Relaxed structures: In0.1875Ga0.8125P/Al0.75Ga0.25As on AlP0.8125Sb0.1875(110)

Each layer is strained to the substrate's lattice, and an alloy is one quasirandom cell.

Bulk In0.1875Ga0.8125P, strained in its (110) plane (In0.1875Ga0.8125P), relaxed in r2SCAN+rVV10:
{"group": "Pmm2", "cell": {"a": 7.754, "b": 7.913, "c": 11.19}, "sites": [["Ga", "1b", 0, 0.5, 0.9983], ["Ga", "1c", 0.5, 0, 0.0004], ["Ga", "1c", 0.5, 0, 0.5011], ["Ga", "1d", 0.5, 0.5, 0.5003], ["Ga", "1d", 0.5, 0.5, 0.9993], ["Ga", "4i", 0.2563, 0.252, 0.7519], ["Ga", "4i", 0.2566, 0.2519, 0.247], ["In", "1a", 0, 0, 0.4986], ["In", "1a", 0, 0, 0.9988], ["In", "1b", 0, 0.5, 0.4987], ["P", "2e", 0.2611, 0, 0.6333], ["P", "2e", 0.2634, 0, 0.1307], ["P", "2f", 0.2521, 0.5, 0.123], ["P", "2f", 0.2631, 0.5, 0.6312], ["P", "2g", 0, 0.2501, 0.3598], ["P", "2g", 0, 0.2616, 0.8684], ["P", "2h", 0.5, 0.2497, 0.88], ["P", "2h", 0.5, 0.2517, 0.378]]}

Bulk Al0.75Ga0.25As, strained in its (110) plane (12 Al, 16 As and 4 Ga atoms), relaxed in r2SCAN+rVV10:
32
Lattice="7.9125 0 0 0 11.19 0 0 0 8.0667" pbc="T T T"
Al 0 0.006 1.007
Al 3.957 0.004 1.007
As 1.979 4.185 1.009
As 5.934 4.187 1.007
Al 0.002 5.601 1.009
Al 3.954 5.601 1.009
As 1.978 9.781 1.01
As 5.935 9.779 1.009
As 0.001 1.39 3.026
As 3.956 1.392 3.024
Al 1.978 2.806 3.026
Al 5.935 2.807 3.025
As 0 6.988 3.025
As 3.957 6.986 3.023
Al 1.98 8.397 3.027
Al 5.933 8.4 3.028
Ga 3.955 0.007 5.043
Al 7.912 0.012 5.044
As 1.978 4.186 5.042
As 5.935 4.188 5.042
Ga 0.002 5.606 5.043
Ga 3.955 5.606 5.043
As 1.975 9.784 5.04
As 5.937 9.783 5.04
As 0 1.392 7.058
As 3.956 1.393 7.059
Al 1.978 2.806 7.058
Al 5.935 2.807 7.058
As 3.959 6.986 7.06
As 7.91 6.988 7.059
Ga 1.98 8.399 7.054
Al 5.933 8.405 7.054

A superlattice of the two layers (24 Al, 32 As, 34 Ga, 6 In and 32 P atoms), relaxed in r2SCAN:
128
Lattice="7.9125 0 0 0 11.19 0 0 0 31.6411" pbc="T T T"
P 1.978 4.002 1.006
P 5.933 4.003 1.006
In 0.001 5.547 1.002
In 3.955 5.547 0.996
P 2.069 9.694 1.006
P 5.839 9.692 1.01
Ga 3.954 11.127 1.036
In 7.911 11.143 0.995
P 3.955 1.351 2.966
P 7.911 1.431 3.039
Ga 1.992 2.729 2.992
Ga 5.918 2.73 2.991
P 3.955 7.03 3.038
P 0 7.053 3.028
Ga 1.993 8.375 2.983
Ga 5.918 8.376 2.989
P 1.99 4.195 4.877
P 5.921 4.195 4.876
Ga -0.001 5.571 4.88
Ga 3.955 5.562 4.879
P 1.977 9.812 4.873
P 5.934 9.812 4.876
Ga -0.001 11.159 4.877
Ga 3.956 11.151 4.882
P 0 1.426 6.719
P 3.956 7.025 6.722
P -0.001 7.051 6.734
P 3.956 1.347 6.8
Ga 1.992 2.731 6.763
Ga 5.919 2.731 6.762
Ga 1.994 8.379 6.764
Ga 5.917 8.378 6.766
P 2.072 9.685 8.749
P 5.84 9.685 8.75
Ga 3.956 11.14 8.749
P 1.978 3.992 8.751
P 5.934 3.992 8.751
In 3.956 5.55 8.776
In 0 5.55 8.769
In 0 11.145 8.772
P 3.956 1.336 10.704
Ga 1.994 2.723 10.734
Ga 5.918 2.723 10.734
Ga 1.997 8.388 10.738
Ga 5.916 8.388 10.738
P 0 1.422 10.829
P 3.956 7.032 10.825
P 0 7.064 10.796
P 1.985 4.202 12.601
P 5.928 4.202 12.601
Ga 0 5.571 12.639
P 1.978 9.81 12.631
P 5.935 9.81 12.631
Ga 3.956 11.157 12.637
Ga 3.956 5.565 12.672
Ga 0 11.162 12.682
P 3.956 1.422 14.517
Ga 1.977 2.772 14.494
Ga 5.936 2.772 14.494
P 0 7.001 14.537
Ga 1.977 8.356 14.502
Ga 5.936 8.356 14.502
P 0 1.423 14.553
P 3.956 7.01 14.551
Al 0 0.053 16.475
Al 3.957 0.054 16.453
As 1.98 4.217 16.479
As 5.933 4.217 16.48
Al 0 5.644 16.471
Al 3.957 5.645 16.476
As 1.978 9.813 16.482
As 5.935 9.813 16.48
As 0.001 1.424 18.5
As 3.956 1.422 18.49
Al 1.979 2.842 18.5
Al 5.934 2.842 18.502
As 0 7.021 18.496
As 3.957 7.019 18.498
Al 1.981 8.436 18.507
Al 5.933 8.438 18.505
Al -0.001 0.047 20.515
Ga 3.955 0.039 20.515
As 1.979 4.217 20.52
As 5.934 4.219 20.521
Ga 0.002 5.638 20.514
Ga 3.955 5.637 20.513
As 1.974 9.818 20.521
As 5.939 9.817 20.519
As 0 1.426 22.525
As 3.957 1.423 22.536
Al 1.979 2.837 22.538
Al 5.934 2.838 22.538
As 3.961 7.02 22.526
As 7.909 7.02 22.53
Ga 1.98 8.432 22.535
Al 5.933 8.439 22.534
Al 0 0.04 24.533
Al 0.002 5.629 24.541
Al 3.955 5.63 24.532
Al 3.957 0.039 24.556
As 1.98 4.216 24.557
As 5.933 4.218 24.556
As 1.978 9.815 24.56
As 5.936 9.812 24.558
As 0.001 1.431 26.537
As 3.957 7.018 26.534
As 3.957 1.432 26.574
Al 1.978 2.843 26.583
Al 5.936 2.845 26.583
As 0 7.008 26.556
Al 1.978 8.422 26.575
Al 5.936 8.425 26.576
Al 7.912 0.038 28.533
Ga 3.954 5.631 28.537
Ga 3.957 0.033 28.584
As 1.986 4.207 28.619
As 5.927 4.21 28.621
Ga 0.002 5.632 28.578
As 1.976 9.818 28.585
As 5.938 9.815 28.588
As -0.001 1.441 30.501
As 3.962 7.04 30.51
As 7.911 7.08 30.543
As 3.956 1.347 30.645
Al 1.997 2.796 30.634
Al 5.914 2.796 30.634
Ga 2.002 8.459 30.624
Al 5.914 8.464 30.627
